Relaxed crystal structures

CuMnO3 (Cm), relaxed in r2SCAN:
{"group": "Cm", "cell": {"a": 10.099, "b": 7.188, "c": 7.149, "beta": 134.88}, "sites": [["Cu", "2a", 0, 0, 0], ["Cu", "2a", 0.0002, 0, 0.5002], ["Cu", "2a", 0.4291, 0, 0.3948], ["Cu", "2a", 0.4979, 0, 0.9997], ["Mn", "4b", 0.2442, 0.2586, 0.9893], ["Mn", "4b", 0.2485, 0.2536, 0.4995], ["O", "2a", 0.2035, 0, 0.0237], ["O", "2a", 0.2045, 0, 0.3811], ["O", "2a", 0.8073, 0, 0.9905], ["O", "2a", 0.8098, 0, 0.6234], ["O", "4b", 0.0002, 0.3201, 0.202], ["O", "4b", 0.0006, 0.3157, 0.808], ["O", "4b", 0.1847, 0.1935, 0.685], ["O", "4b", 0.3181, 0.3031, 0.3176]]}

CuMnO3 (R3c), relaxed in r2SCAN:
{"group": "R3c", "cell": {"a": 4.952, "c": 13.36}, "sites": [["Cu", "6a", 0, 0, 0], ["Mn", "6a", 0, 0, 0.2031], ["O", "18b", 0.0407, 0.3479, 0.2718]]}

CuMnO3 (Cmmm), relaxed in r2SCAN:
{"group": "Cmmm", "cell": {"a": 7.073, "b": 9.607, "c": 2.843}, "sites": [["Cu", "2a", 0, 0, 0], ["Cu", "2b", 0.5, 0, 0], ["Mn", "4f", 0.25, 0.25, 0.5], ["O", "8p", 0.1883, 0.1334, 0], ["O", "4j", 0, 0.3486, 0.5]]}

CuMnO3 (Cmc21), relaxed in r2SCAN:
{"group": "Cmc2_1", "cell": {"a": 2.78, "b": 9.494, "c": 7.146}, "sites": [["Cu", "4a", 0, 0.2687, 0.309], ["Mn", "4a", 0, -0.0143, 0.0098], ["O", "4a", 0, 0.9065, 0.2538], ["O", "4a", 0, 0.643, 0.4317], ["O", "4a", 0, 0.6031, 0.0676]]}
